Relaxed structures from a DFT study of the gas-phase ligand exchange Ti(N(CH3)2)4 + BH3 → TiH(N(CH3)2)3 + BH2N(CH3)2

They can include metastable forms and fragments. Learned potentials proposed many of the starting structures.

An intermediate (1 B, 8 C, 27 H, 4 N and 1 Ti atoms, singlet), relaxed in ωB97X-D3(BJ):
41
pbc="F F F"
Ti -0.212 0.1 0.095
C -2.409 1.658 1.609
H -3.501 1.517 1.485
H -2.241 2.732 1.824
H -2.087 1.081 2.485
N -1.689 1.239 0.428
C -2.089 1.991 -0.751
H -1.908 3.077 -0.624
H -1.527 1.659 -1.638
H -3.167 1.855 -0.967
C 1.3 2.547 -0.258
H 2.336 2.649 0.123
H 0.614 2.775 0.57
H 1.16 3.318 -1.041
N 1.052 1.216 -0.778
C 1.896 0.901 -1.907
H 2.971 0.917 -1.633
H 1.666 -0.095 -2.308
H 1.758 1.63 -2.73
C 0.009 -2.127 -1.784
H -0.261 -3.177 -1.561
H -0.03 -1.999 -2.883
H 1.052 -1.98 -1.468
N -0.874 -1.195 -1.113
C -2.26 -1.387 -1.499
H -2.401 -1.231 -2.586
H -2.599 -2.415 -1.265
H -2.907 -0.686 -0.957
C 2.552 -0.814 1.235
H 3.05 -1.242 2.125
H 2.68 0.275 1.253
H 3.05 -1.21 0.333
N 1.129 -1.145 1.228
C 0.928 -2.593 1.282
H 1.282 -2.996 2.248
H -0.14 -2.824 1.178
H 1.479 -3.099 0.474
B 0.289 -0.398 2.295
H 0.469 -0.68 3.455
H -0.884 -0.652 1.952
H 0.465 0.806 2.071
